Relaxed surfaces of MoWS4 (Pmma)

Miller indices refer to the conventional cell with roughly a = 12.5 Å, b = 3.2 Å, c = 5.5 Å. A slab's termination, or an adsorbate's site, needn't be the most stable one. Unless it was free, the lattice is the bulk crystal's, which may come from another functional.

A (100) slab (2 Mo, 8 S and 2 W atoms), relaxed in r2SCAN+D4:
12
Lattice="3.1736 0 0 0 5.4979 0 0 0 24.1148" pbc="T T F"
S 0 1.83 7.373
S 1.587 4.585 7.37
W 1.587 0.91 8.928
Mo 0 3.672 8.928
S 0 1.83 10.483
S 1.587 4.585 10.485
S 1.587 0.913 13.63
S 0 3.667 13.632
Mo 0 1.826 15.187
W 1.587 4.587 15.187
S 1.587 0.913 16.745
S 0 3.667 16.742
